Relaxed structures from a DFT study of an ordered monolayer of the aminosilane C12H29NSi (O-H* + R-SiMe2(NMe2) → O-SiMe2R* + HNMe2, R = octyl) on α-quartz SiO2(0001) with 9.7 geminal silanols per nm²

They can include metastable forms, forms that only their symmetry keeps from distorting, and reference structures, such as a clean host or a free molecule. Many lattices were held, and may come from another functional. Learned potentials proposed many of the starting structures, and made any amorphous part.

A slab (20 C, 56 H, 36 O and 17 Si atoms), relaxed in rev-vdW-DF2 with the first 24 atoms held:
129
Lattice="-8.2789 -1.5933 0 5.5193 -6.3731 0 0 0 42" pbc="T T F"
H -2.756 -7.263 1.009
O -2.461 -6.338 1
H 0.924 -4.077 1.009
O 1.218 -3.152 1
H -3.676 -2.483 1.009
O -3.381 -1.558 1
H -0.725 -6.367 1.192
H -5.324 -4.774 1.192
H -1.645 -1.588 1.192
O 0.182 -6.099 1.441
O -4.417 -4.506 1.441
O -0.738 -1.32 1.441
Si 1.347 -6.998 2.098
Si -3.253 -5.405 2.098
Si 0.427 -2.218 2.098
O 2.318 -5.86 2.697
O -2.282 -4.266 2.697
O -6.881 -2.673 2.697
O -3.629 -6.429 3.291
O 0.051 -3.242 3.291
O -4.549 -1.649 3.291
Si 3.385 -5.634 3.89
Si -1.215 -4.04 3.89
Si -5.814 -2.447 3.89
O -0.726 -5.472 4.491
O -5.269 -3.856 4.483
O -1.669 -0.69 4.511
O 2.71 -4.78 5.111
O -1.916 -3.237 5.114
O -6.546 -1.627 5.098
Si -1.068 -6.496 5.713
Si 2.692 -3.272 5.722
Si -1.995 -1.735 5.718
O 1.219 -2.954 6.329
O -3.495 -1.561 6.326
O -2.517 -6.211 6.385
O 0.03 -6.307 6.897
O -4.492 -4.631 6.911
O -0.908 -1.53 6.911
Si 1.337 -7.041 7.505
Si 0.457 -2.152 7.525
Si -3.216 -5.37 7.6
O 2.391 -5.904 7.971
O -6.912 -2.549 8.154
O -2.174 -4.316 8.289
O 0.177 -3.212 8.732
O -3.67 -6.353 8.808
O -4.57 -1.575 8.81
Si 3.377 -5.717 9.259
Si -1.012 -4.079 9.409
Si -5.815 -2.482 9.366
O -5.185 -3.916 9.768
O -1.409 -0.692 9.753
O -0.258 -5.425 9.978
H 2.604 -3.148 10.006
H -1.8 -1.512 10.126
H -0.687 -6.279 10.224
H 1.508 -5.16 10.36
O 2.476 -4.941 10.416
O -1.561 -3.202 10.683
O -6.444 -1.716 10.69
H -3.776 -5.127 11.003
H -2.31 -5.898 11.631
H -4.121 -1.904 11.627
C -3.105 -5.176 11.865
H -0.793 -1.384 12.113
H 4.61 -5.997 12.188
Si -2.314 -3.529 12.161
H -5.284 -4.054 12.271
H 1.312 -2.937 12.324
Si -6.818 -2.089 12.31
C -3.434 -2.081 12.466
H -2.859 -1.157 12.63
C -0.376 -0.493 12.586
H -3.663 -5.568 12.721
C -6.236 -3.823 12.764
H 0.232 -6.545 12.932
C -0.576 -7.12 13.407
H -0.356 -4.393 13.386
H -4.022 -2.263 13.376
C -1.169 -3.695 13.647
H -1.378 -6.429 13.693
H -0.565 -0.55 13.674
H -0.689 -2.741 13.906
H 3.33 -4.316 13.958
H 1.613 -4.602 14.15
C 2.175 -2.519 14.273
H -5.695 -1.181 14.338
C 2.451 -4 14.547
H -2.627 -5.044 14.569
H -5.279 -3.509 14.702
H 1.264 -2.21 14.825
C -1.933 -4.24 14.876
H -2.577 -3.447 15.3
H -0.125 -5.254 15.453
H 3.945 -6.072 15.553
H 2.228 -6.457 15.668
C -1.002 -4.812 15.958
C 2.693 -4.374 16.008
H -2.207 -6.588 16.149
C 3.032 -5.86 16.144
H -4.76 -5.356 16.421
H 1.798 -4.138 16.614
H -0.607 -3.999 16.595
C -1.639 -5.909 16.816
H 0.2 -7.025 16.862
H -1.041 -1.659 17.014
H -2.762 -2.035 17.131
H -7.239 -2.209 17.434
H -2.381 -5.481 17.518
C -0.601 -6.741 17.574
C 3.243 -6.353 17.574
C -1.947 -1.472 17.624
H 4.058 -5.776 18.05
H -4.872 -2.802 17.984
H 2.335 -6.155 18.174
C -6.678 -1.644 18.204
H -0.111 -6.121 18.349
H 1.566 -2.824 18.668
C -5.591 -2.549 18.787
H -1.892 -7.76 18.992
H -1.487 -3.085 19.03
C -1.738 -2.011 19.037
C -6.135 -3.836 19.406
H -5.017 -1.986 19.545
H -0.918 -1.481 19.546
H -2.646 -1.883 19.647
H -5.321 -4.481 19.775
H 1.477 -2.026 20.256

A slab (20 C, 56 H, 36 O and 17 Si atoms), relaxed in rev-vdW-DF2 with the first 24 atoms held:
129
Lattice="-8.2789 -1.5933 0 5.5193 -6.3731 0 0 0 42" pbc="T T F"
H -2.756 -7.263 1.009
O -2.461 -6.338 1
H 0.924 -4.077 1.009
O 1.218 -3.152 1
H -3.676 -2.483 1.009
O -3.381 -1.558 1
H -0.725 -6.367 1.192
H -5.324 -4.774 1.192
H -1.645 -1.588 1.192
O 0.182 -6.099 1.441
O -4.417 -4.506 1.441
O -0.738 -1.32 1.441
Si 1.347 -6.998 2.098
Si -3.253 -5.405 2.098
Si 0.427 -2.218 2.098
O 2.318 -5.86 2.697
O -2.282 -4.266 2.697
O -6.881 -2.673 2.697
O -3.629 -6.429 3.291
O 0.051 -3.242 3.291
O -4.549 -1.649 3.291
Si 3.385 -5.634 3.89
Si -1.215 -4.04 3.89
Si -5.814 -2.447 3.89
O -0.744 -5.479 4.484
O -5.326 -3.86 4.531
O -1.595 -0.676 4.479
O 2.679 -4.791 5.106
O -1.874 -3.219 5.127
O -6.556 -1.636 5.092
Si -1.099 -6.507 5.696
Si -1.928 -1.702 5.698
Si 2.646 -3.296 5.761
O -3.45 -1.466 6.217
O -2.562 -6.266 6.35
O 1.202 -3.009 6.466
O -0.008 -6.321 6.886
O -4.513 -4.676 6.931
O -0.867 -1.47 6.914
Si 1.361 -6.996 7.41
Si -3.232 -5.432 7.585
Si 0.439 -2.139 7.625
O 2.347 -5.808 7.905
O -2.161 -4.387 8.212
O -6.865 -2.587 8.27
O -4.425 -1.616 8.672
O -3.654 -6.431 8.805
O -0.011 -3.079 8.877
Si 3.294 -5.668 9.225
Si -5.633 -2.475 9.352
Si -1.152 -4.088 9.454
O -5.009 -3.886 9.811
O -1.691 -0.724 9.795
O -0.239 -5.34 9.998
H -5.489 -4.726 10.035
H -2.291 -1.473 9.983
H -0.521 -6.262 10.244
H 1.453 -4.964 10.29
O 2.437 -4.793 10.339
O -1.999 -3.423 10.684
O -6.06 -1.55 10.661
H 0.181 -2.201 11.215
H -2.574 -6.183 11.48
H 4.612 -5.98 11.49
C -2.842 -7.097 12.029
H 1.713 -2.756 11.954
C 0.875 -2.053 12.055
Si -6.898 -1.859 12.101
H -4.21 -5.087 12.158
Si -2.324 -3.425 12.338
H -3.23 -1.095 12.335
H -4.751 -3.47 12.508
H -0.063 -4.509 12.672
C -3.98 -4.205 12.767
C -2.467 -1.644 12.915
H -1.532 -1.077 12.862
H -3.207 -6.813 13.024
H 0.349 -2.307 12.983
C -0.978 -4.37 13.264
H -1.353 -5.362 13.543
H -0.01 -6.867 13.745
C -5.981 -1.499 13.718
H -5.157 -2.206 13.874
H -2.799 -1.645 13.969
H 2.817 -4.589 14.115
H -0.703 -3.856 14.202
C -4.038 -4.551 14.264
H -3.172 -5.184 14.533
H 2.089 -3.055 14.617
C 2.984 -3.693 14.746
H 0.643 -0.977 14.655
H -2.19 -7.204 14.888
H -3.91 -3.635 14.876
C -7.006 -1.682 14.86
H 1.835 -5.837 16.217
C 3.135 -4.103 16.212
H -5.54 -2.552 16.203
H 4.065 -4.696 16.317
C -6.408 -1.867 16.258
H -0.5 -7.275 16.63
H 1.034 -4.336 16.713
C 1.979 -4.908 16.804
H -4.987 -4.788 16.826
H 0.464 -1.805 16.809
C -7.438 -2.445 17.231
H -0.037 -0.178 17.283
H 1.03 -7.049 18.347
C 2.23 -5.258 18.274
H 3.197 -5.793 18.354
H -5.982 -3.299 18.586
C -6.918 -2.708 18.644
H 0.167 -5.586 18.836
C 1.139 -6.111 18.919
H 2.354 -4.322 18.853
H 0.064 -2.805 19.01
H -6.646 -1.751 19.128
C 0.348 -1.859 19.514
H -0.582 -1.263 19.585
C 1.429 -6.438 20.384
H -3.15 -0.633 20.48
H 0.626 -7.044 20.833
H 1.781 -2.773 20.846
C 0.853 -2.175 20.921
H 1.532 -5.519 20.984
H -0.469 -3.872 21.281
H -7.141 -2.828 21.428
C -0.177 -2.925 21.765
H -1.093 -2.325 21.895
H 0.211 -3.166 22.766

A slab (20 C, 56 H, 36 O and 17 Si atoms), relaxed in rev-vdW-DF2 with the first 24 atoms held:
129
Lattice="-8.2789 -1.5933 0 5.5193 -6.3731 0 0 0 42" pbc="T T F"
H -2.756 -7.263 1.009
O -2.461 -6.338 1
H 0.924 -4.077 1.009
O 1.218 -3.152 1
H -3.676 -2.483 1.009
O -3.381 -1.558 1
H -0.725 -6.367 1.192
H -5.324 -4.774 1.192
H -1.645 -1.588 1.192
O 0.182 -6.099 1.441
O -4.417 -4.506 1.441
O -0.738 -1.32 1.441
Si 1.347 -6.998 2.098
Si -3.253 -5.405 2.098
Si 0.427 -2.218 2.098
O 2.318 -5.86 2.697
O -2.282 -4.266 2.697
O -6.881 -2.673 2.697
O -3.629 -6.429 3.291
O 0.051 -3.242 3.291
O -4.549 -1.649 3.291
Si 3.385 -5.634 3.89
Si -1.215 -4.04 3.89
Si -5.814 -2.447 3.89
O -0.68 -5.458 4.478
O -5.341 -3.884 4.483
O -1.644 -0.674 4.526
O 2.648 -4.817 5.094
O -1.914 -3.198 5.109
O -6.484 -1.63 5.122
Si -1.019 -6.487 5.693
Si 2.591 -3.315 5.702
Si -1.945 -1.701 5.76
O -2.539 -6.25 6.216
O 1.137 -3.064 6.372
O -3.393 -1.421 6.457
O 0.039 -6.269 6.911
O -4.589 -4.709 6.884
O -0.82 -1.482 6.923
Si -3.231 -5.402 7.415
Si 1.357 -6.921 7.61
Si 0.456 -2.227 7.599
O -2.226 -4.234 7.917
O 2.316 -5.747 8.22
O -6.763 -2.77 8.246
O -3.521 -6.392 8.674
O 0.031 -3.224 8.818
O -4.579 -1.49 8.875
Si -1.283 -4.081 9.238
Si 3.533 -5.661 9.318
Si -5.727 -2.481 9.47
O -1.377 -0.718 9.732
O -0.705 -5.491 9.806
H -1.266 -6.258 10.039
O -4.839 -3.751 10.015
H -1.856 -1.543 10.004
H -5.141 -4.673 10.231
H -3.138 -3.406 10.308
O -2.156 -3.227 10.357
O 3.082 -4.764 10.632
O -6.521 -1.786 10.721
H 1.07 -7.007 11.38
H 0.033 -4.333 11.55
H 1.161 -2.971 11.571
Si 2.324 -5.041 12.12
C 0.869 -3.89 12.1
H -0.494 -1.868 12.06
H -2.884 -1.167 12.056
H -1.065 -0.213 12.124
C 1.811 -6.826 12.172
H -2.216 -5.772 12.288
Si -6.929 -1.769 12.36
C -0.349 -0.908 12.563
C -1.51 -6.351 12.907
H -0.544 -5.837 12.88
H -4.73 -2.812 12.868
H 1.341 -7.027 13.142
H 0.512 -3.611 13.101
C -5.684 -2.728 13.412
H -4.523 -5.147 13.516
H -6.069 -3.754 13.508
C 3.396 -4.594 13.606
H -0.59 -1.037 13.633
H 4.293 -5.22 13.654
H -1.88 -6.307 13.946
C -5.45 -2.174 14.832
H -5.234 -1.089 14.806
C 2.614 -4.77 14.921
H 1.66 -4.21 14.89
H 2.333 -5.834 15.045
H -4.546 -2.645 15.265
H -7.538 -1.931 15.399
C -6.62 -2.411 15.79
H 1.438 -1.902 15.832
H -4.628 -4.843 16.055
H -3.925 -6.458 16.213
C 3.391 -4.32 16.161
H -0.698 -7.167 17.173
C -6.351 -1.893 17.203
H 1.598 -4.086 17.345
C 2.607 -4.532 17.455
H 2.442 -5.617 17.61
H -5.389 -2.306 17.563
H -0.138 -0.237 17.86
C -7.45 -2.246 18.205
H 0.697 -1.753 18.225
H -4.86 -4.444 18.543
C 3.279 -3.938 18.692
H -3.984 -5.958 18.802
H -1.533 -7.02 19.61
C -7.157 -1.749 19.62
H 1.461 -3.778 19.853
H -6.173 -2.142 19.944
C 2.487 -4.176 19.978
H 2.371 -5.265 20.14
H 4.603 -6.512 20.339
H -0.057 -1.653 20.639
C 0.062 -0.553 20.647
H -5.063 -4.048 21.063
C -5.156 -5.14 21.217
H -4.124 -5.52 21.328
H -2.242 -6.955 22.098
C -7.878 -1.677 22.061
H 1.305 -3.43 22.418
H -6.929 -2.12 22.406
C 2.332 -3.823 22.494
H 2.256 -4.907 22.681
H -0.381 -0.362 22.783
H 2.803 -3.363 23.375

A slab (20 C, 60 H, 48 O and 22 Si atoms), relaxed in rev-vdW-DF2 with the first 32 atoms held:
150
Lattice="1.8398 -9.5597 0 8.2789 1.5933 0 0 0 42" pbc="T T F"
H 1.844 -8.857 1.009
O 2.138 -7.931 1
H 5.523 -5.67 1.009
O 5.818 -4.745 1
H 0.924 -4.077 1.009
O 1.219 -3.152 1
H 4.603 -0.89 1.009
O 4.898 0.035 1
H 3.874 -7.961 1.192
H 7.554 -4.774 1.192
H 2.955 -3.181 1.192
H 6.634 0.006 1.192
O 4.781 -7.693 1.441
O 8.461 -4.506 1.441
O 3.861 -2.913 1.441
O 7.541 0.274 1.441
Si 5.946 -8.591 2.098
Si 1.347 -6.998 2.098
Si 5.026 -3.811 2.098
Si 0.427 -2.218 2.098
O 6.917 -7.453 2.697
O 2.318 -5.86 2.697
O 5.997 -2.673 2.697
O 1.398 -1.08 2.697
O 9.25 -6.429 3.291
O 4.65 -4.835 3.291
O 8.33 -1.649 3.291
O 3.73 -0.056 3.291
Si 7.984 -7.227 3.89
Si 3.385 -5.634 3.89
Si 7.064 -2.447 3.89
Si 2.465 -0.854 3.89
O 3.861 -7.064 4.499
O 7.558 -3.871 4.501
O 2.952 -2.287 4.472
O 6.647 0.914 4.503
O 7.267 -6.392 5.099
O 2.712 -4.792 5.127
O 6.386 -1.63 5.12
O 1.756 -0.053 5.108
Si 3.53 -8.108 5.706
Si 7.246 -4.894 5.732
Si 2.666 -3.279 5.731
Si 6.327 -0.124 5.719
O 2.038 -7.917 6.314
O 4.818 0.07 6.296
O 5.801 -4.61 6.426
O 1.22 -3.015 6.434
O 4.62 -7.911 6.899
O 8.366 -4.692 6.898
O 3.802 -2.983 6.865
O 7.411 0.098 6.915
Si 5.962 -8.614 7.477
Si 1.384 -7.036 7.519
Si 5.092 -3.675 7.563
Si 0.469 -2.132 7.59
O 7.01 -7.466 7.945
O 2.493 -5.966 8.026
O 6.129 -2.585 8.185
O 1.438 -0.962 8.176
O 9.258 -6.378 8.795
O 4.595 -4.545 8.841
O 3.786 0.029 8.783
O 8.376 -1.466 8.879
Si 7.954 -7.24 9.257
Si 3.414 -5.553 9.305
Si 7.195 -2.445 9.422
Si 2.484 -0.74 9.418
O 8.003 -3.815 9.832
O 6.702 0.964 9.933
O 4.293 -6.764 9.958
H 3.957 -7.697 10.096
H 7.56 -4.68 10.067
H 6.078 -6.452 10.211
H 2.612 -2.973 10.181
O 3.019 -2.073 10.155
H 6.168 0.197 10.224
O 7.06 -6.306 10.298
H 1.455 -5.021 10.262
O 2.416 -4.781 10.371
O 1.837 0.312 10.508
O 6.481 -1.827 10.766
H 5.589 -4.763 11.467
H 1.656 -7.261 11.687
H 9.097 -7.248 11.789
H 4.198 -3.793 12.016
Si 3.258 -9.102 12.15
C 1.615 -8.225 12.222
C 5.249 -4.046 12.225
H 4.845 -7.219 12.306
Si 6.336 -2.534 12.308
H 0.575 -1.844 12.295
H 8.859 -2.427 12.57
H 8.245 -4.091 12.687
H 2.309 -1.791 12.702
C 1.347 -1.274 12.836
H 5.505 -8.681 13.032
C 4.591 -8.06 12.974
C 8.031 -3.042 12.952
H 6.215 0.641 13.101
H 5.296 -4.561 13.201
H 4.494 -1.122 13.158
H 9.624 -6.419 13.266
H 3.375 -5.747 13.422
C 5.511 -1.361 13.521
H 1.093 -1.281 13.907
C 6.248 -0.085 13.937
H 8.05 -2.968 14.054
H 7.316 -0.304 14.101
C 4.268 -7.488 14.373
H 7.676 -6.98 14.44
C 3.311 -6.279 14.388
H 5.352 -2.004 14.415
H 2.26 -6.601 14.482
H 3.004 -3.511 14.49
H 5.22 -7.156 14.822
H 3.888 -8.28 15.048
H 4.586 0.556 15.179
C 5.69 0.58 15.204
C 7.997 -7.531 15.347
H 9.106 -7.498 15.342
C 3.635 -5.3 15.52
H 4.715 -5.051 15.478
H 7.332 -4.911 15.525
H 1.75 -4.222 15.51
C 2.833 -3.999 15.469
H 2.807 -1.2 15.522
H 5.987 -0.013 16.091
H 8.832 -5.098 16.44
H 1.42 -1.803 16.442
H 3.483 -5.797 16.499
C 7.739 -5.281 16.488
H 6.947 -2.603 16.495
C 2.518 -1.664 16.483
C 7.475 -6.787 16.577
C 3.201 -3.028 16.593
H 4.299 -2.877 16.598
H 6.386 -6.956 16.676
H 7.933 -7.199 17.496
C 7.362 -2.958 17.455
H 8.438 -2.716 17.459
H 2.406 0.267 17.512
C 7.133 -4.461 17.626
H 2.955 -3.486 17.572
C 2.877 -0.722 17.632
H 6.048 -4.667 17.679
H 3.968 -0.566 17.686
H 6.883 -2.378 18.259
H 7.556 -4.796 18.591
H 2.552 -1.135 18.601

A slab (20 C, 60 H, 48 O and 22 Si atoms), relaxed in rev-vdW-DF2 with the first 32 atoms held:
150
Lattice="-1.8398 9.5597 0 -9.1988 3.1866 0 0 0 42" pbc="T T F"
H -4.596 2.296 1.009
O -4.301 3.221 1
H -9.195 3.89 1.009
O -8.9 4.815 1
H -5.516 7.076 1.009
O -5.221 8.001 1
H -10.115 8.669 1.009
O -9.82 9.595 1
H -2.565 3.192 1.192
H -7.164 4.786 1.192
H -3.485 7.972 1.192
H -8.084 9.565 1.192
O -1.658 3.46 1.441
O -6.257 5.053 1.441
O -2.578 8.24 1.441
O -7.177 9.833 1.441
Si -0.493 2.562 2.098
Si -5.092 4.155 2.098
Si -1.413 7.341 2.098
Si -6.012 8.935 2.098
O -4.122 5.293 2.697
O -8.721 6.887 2.697
O -5.041 10.073 2.697
O -9.641 11.666 2.697
O -0.869 1.538 3.291
O -5.468 3.131 3.291
O -1.789 6.317 3.291
O -6.388 7.911 3.291
Si -2.135 0.739 3.89
Si -6.734 2.333 3.89
Si -3.054 5.519 3.89
Si -7.654 7.112 3.89
O -2.539 4.102 4.495
O -7.2 5.668 4.466
O -3.481 8.885 4.522
O -8.075 10.465 4.497
O -2.843 1.583 5.1
O -7.414 3.153 5.124
O -3.732 6.346 5.118
O -8.372 7.921 5.102
Si -2.849 3.084 5.73
Si -7.477 4.665 5.717
Si -3.788 7.845 5.741
Si -8.428 9.426 5.701
O -5.286 8.033 6.349
O -9.915 9.672 6.309
O -4.294 3.401 6.405
O -8.931 4.843 6.423
O -6.34 4.99 6.832
O -1.726 3.275 6.895
O -2.688 8.085 6.93
O -7.36 9.582 6.918
Si -5.023 4.347 7.518
Si -6.014 8.903 7.517
Si -10.539 10.574 7.518
Si -9.654 5.731 7.59
O -5.006 10.084 7.986
O -9.407 11.617 8.033
O -4.042 5.515 8.098
O -8.594 6.8 8.179
O -0.921 1.608 8.849
O -5.471 3.488 8.814
O -1.704 6.442 8.809
O -6.37 7.997 8.833
Si -2.269 0.798 9.321
Si -6.721 2.587 9.343
Si -3.008 5.588 9.367
Si -7.768 7.396 9.453
H -9.529 8.825 9.595
H -8.553 3.801 9.845
O -2.336 4.193 9.825
O -3.485 9.037 10.016
H -2.808 3.354 10.089
H -3.911 8.158 10.134
O -8.678 8.634 10.065
O -7.754 11.033 10.228
H -4.167 1.616 10.305
O -3.173 1.737 10.329
O -7.761 3.419 10.278
H -8.109 10.095 10.301
O -7.435 6.368 10.643
O -3.684 6.395 10.618
H -1.137 2.712 11.597
H -9.947 9.799 11.749
H -0.497 1.061 11.836
H -10.593 11.46 11.776
H -6.345 4.186 12.124
C -0.461 2.096 12.207
Si -7.944 6.018 12.219
Si -3.174 6.571 12.245
H -4.801 8.406 12.194
C -1.452 7.287 12.259
H -3.934 4.213 12.698
H -2.167 4.377 12.798
H -8.973 8.173 12.931
C -6.695 4.825 12.954
C -3.121 4.871 13.037
C -4.405 7.777 13.013
H -7.201 8.301 12.999
H -0.865 2.094 13.234
C -8.052 7.627 13.183
H -5.814 5.379 13.311
H -10.295 10.575 13.298
H -5.269 7.226 13.414
H -5.876 2.313 13.605
H -2.982 9.259 13.73
H -8.131 3.411 13.776
C -7.21 3.93 14.093
H -3.191 4.955 14.136
C -3.843 8.687 14.117
H -8.08 7.408 14.265
H -4.606 9.442 14.388
C -6.173 2.881 14.509
H -5.256 3.389 14.864
H -7.103 9.944 14.915
H -7.49 4.546 14.972
H -2.605 7.232 15.156
H -9.433 10.98 15.228
C -3.419 7.947 15.386
C -8.495 11.455 15.572
H -4.263 7.334 15.759
C -7.47 10.359 15.874
H -6.565 7.787 16.012
H -2.126 9.525 16.087
H -8.903 8.78 16.206
H -6.586 10.802 16.372
H -6.914 2.436 16.503
C -2.949 8.9 16.483
C -8.021 9.212 16.721
H -3.771 9.6 16.732
C -7 8.103 16.979
H -8.408 6.439 17.094
H -1.695 7.457 17.491
H -6.159 8.51 17.57
C -7.594 6.887 17.69
H -8.395 9.602 17.688
C -2.478 8.195 17.753
H -6.836 6.106 17.86
H -3.315 7.612 18.184
H -8.461 3.373 18.359
H -8.016 7.163 18.669
C -1.929 9.159 18.803
H -0.872 0.334 19.072
H -9.847 10.918 19.794
C -10.627 11.652 20.07
H -2.254 7.881 20.515
H -7.39 3.649 20.687
C -8.231 3.071 21.104
H -9.002 3.791 21.421
H -9.707 12.11 22.002

A slab (20 C, 60 H, 48 O and 22 Si atoms), relaxed in rev-vdW-DF2 with the first 32 atoms held:
150
Lattice="1.8398 -9.5597 0 8.2789 1.5933 0 0 0 42" pbc="T T F"
H 1.844 -8.857 1.009
O 2.138 -7.931 1
H 5.523 -5.67 1.009
O 5.818 -4.745 1
H 0.924 -4.077 1.009
O 1.219 -3.152 1
H 4.603 -0.89 1.009
O 4.898 0.035 1
H 3.874 -7.961 1.192
H 7.554 -4.774 1.192
H 2.955 -3.181 1.192
H 6.634 0.006 1.192
O 4.781 -7.693 1.441
O 8.461 -4.506 1.441
O 3.861 -2.913 1.441
O 7.541 0.274 1.441
Si 5.946 -8.591 2.098
Si 1.347 -6.998 2.098
Si 5.026 -3.811 2.098
Si 0.427 -2.218 2.098
O 6.917 -7.453 2.697
O 2.318 -5.86 2.697
O 5.997 -2.673 2.697
O 1.398 -1.08 2.697
O 9.25 -6.429 3.291
O 4.65 -4.835 3.291
O 8.33 -1.649 3.291
O 3.73 -0.056 3.291
Si 7.984 -7.227 3.89
Si 3.385 -5.634 3.89
Si 7.064 -2.447 3.89
Si 2.465 -0.854 3.89
O 3.869 -7.062 4.497
O 7.558 -3.871 4.499
O 2.945 -2.287 4.481
O 6.643 0.909 4.494
O 7.268 -6.394 5.103
O 2.711 -4.797 5.126
O 6.377 -1.633 5.116
O 1.771 -0.045 5.113
Si 3.553 -8.101 5.712
Si 7.25 -4.892 5.733
Si 2.659 -3.287 5.735
Si 6.317 -0.125 5.71
O 2.062 -7.916 6.327
O 4.816 0.078 6.297
O 5.812 -4.597 6.437
O 1.202 -3.046 6.428
O 4.653 -7.88 6.896
O 8.378 -4.696 6.89
O 3.789 -2.998 6.877
O 7.403 0.099 6.901
Si 5.981 -8.601 7.489
Si 1.4 -7.024 7.518
Si 5.09 -3.671 7.575
Si 0.458 -2.137 7.567
O 7.061 -7.497 7.989
O 2.502 -5.939 8.011
O 1.448 -0.962 8.098
O 6.107 -2.563 8.203
O 9.29 -6.354 8.809
O 3.774 0.045 8.785
O 4.616 -4.561 8.851
O 8.352 -1.424 8.885
Si 8.002 -7.224 9.296
Si 3.411 -5.546 9.305
Si 7.192 -2.432 9.426
Si 2.463 -0.749 9.362
O 8.021 -3.806 9.769
O 4.252 -6.78 9.97
H 7.58 -4.667 10.024
O 6.774 1.029 10.043
H 3.869 -7.695 10.07
O 3.027 -2.084 10.076
H 6.116 -6.42 10.212
H 1.451 -5.008 10.245
H 2.599 -2.972 10.153
O 7.093 -6.264 10.301
H 6.259 0.248 10.325
O 2.409 -4.761 10.358
O 1.731 0.253 10.449
O 6.505 -1.87 10.81
H 5.513 -4.838 11.472
H 4.36 0.359 11.871
H 4.189 -3.771 11.996
H 5.547 -7.562 12.144
Si 1.877 0.337 12.138
C 5.215 -4.099 12.225
Si 6.395 -2.652 12.324
H 0.585 -1.739 12.332
C 5.462 -8.617 12.447
H 2.754 -6.953 12.418
H 8.378 -4.187 12.377
H 9.767 -6.592 12.645
H 2.318 -2.077 12.591
H 8.886 -2.509 12.698
C 1.506 -1.367 12.811
C 2.546 -7.944 12.864
C 8.087 -3.247 12.87
H 5.197 -4.615 13.202
H 6.379 0.469 13.339
H 4.62 -1.337 13.398
H 5.742 -8.678 13.507
C 5.669 -1.557 13.664
H 1.341 -1.349 13.899
H 8.045 -3.443 13.955
H 2.579 -5.054 14.053
C 6.357 -0.279 14.154
C 2.784 -7.923 14.39
H 7.413 -0.483 14.406
H 5.594 -2.27 14.513
H 3.867 -7.816 14.6
H 7.585 -7.229 14.612
H 2.496 -8.907 14.8
H 9.264 -5.228 14.875
C 2.632 -5.432 15.091
H 2.677 -2.662 15.109
C 2.045 -6.841 15.183
H 4.549 0.143 15.258
H 3.709 -5.468 15.354
C 5.635 0.316 15.374
C 7.708 -7.747 15.584
H 6.769 -5.144 15.718
H 0.851 -4.379 15.719
H 8.753 -7.567 15.895
C 1.909 -4.467 16.034
C 2.518 -3.069 16.125
H 2.488 -0.246 16.165
H 5.708 -7.35 16.306
H 2.048 -7.138 16.25
H 5.92 -0.246 16.285
H 0.667 -1.994 16.428
C 6.751 -7.117 16.6
H 3.521 -3.132 16.587
C 6.91 -5.601 16.719
H 6.019 -2.948 16.819
C 1.646 -2.104 16.934
H 7.948 -5.362 17.016
H 1.881 -4.91 17.049
C 2.282 -0.73 17.133
H 4.905 -5.157 17.405
H 6.898 -7.585 17.593
C 5.947 -4.941 17.707
H 3.241 -0.81 17.671
H 1.628 -0.056 17.709
C 6.159 -3.43 17.802
H 1.425 -2.558 17.918
H 7.182 -3.195 18.139
H 5.455 -2.959 18.507
H 6.077 -5.399 18.704
